Relaxed structures from a DFT study of gaseous SiBrI3; name: bromotriiodosilane

They can include metastable forms and fragments. An ion may have rearranged or come apart. Learned potentials proposed many of the starting structures.

The neutral form of SiBrI3 (1 Br, 3 I and 1 Si atoms, singlet), relaxed in ωB97X-D3(BJ):
5
pbc="F F F"
Si 0.023 -0.018 -0.011
Br 1.618 -1.218 -0.917
I 0.767 2.25 0.185
I -0.492 -0.899 2.156
I -1.917 -0.114 -1.413

The cation of SiBrI3 (1 Br, 3 I and 1 Si atoms, charge +1, doublet), relaxed in ωB97X-D3(BJ):
5
pbc="F F F"
Si 0.247 0.083 -0.09
Br 1.727 -1.202 -0.954
I 0.8 2.348 0.107
I -0.779 -0.886 1.908
I -1.995 -0.343 -0.971

The anion of SiBrI3 (1 Br, 3 I and 1 Si atoms, charge -1, doublet), relaxed in ωB97X-D3(BJ):
5
pbc="F F F"
Si -0.019 0.15 0.232
Br 1.148 -1.783 -0.023
I -1.001 0.494 -2.034
I 1.967 1.886 0.233
I -2.095 -0.747 1.592
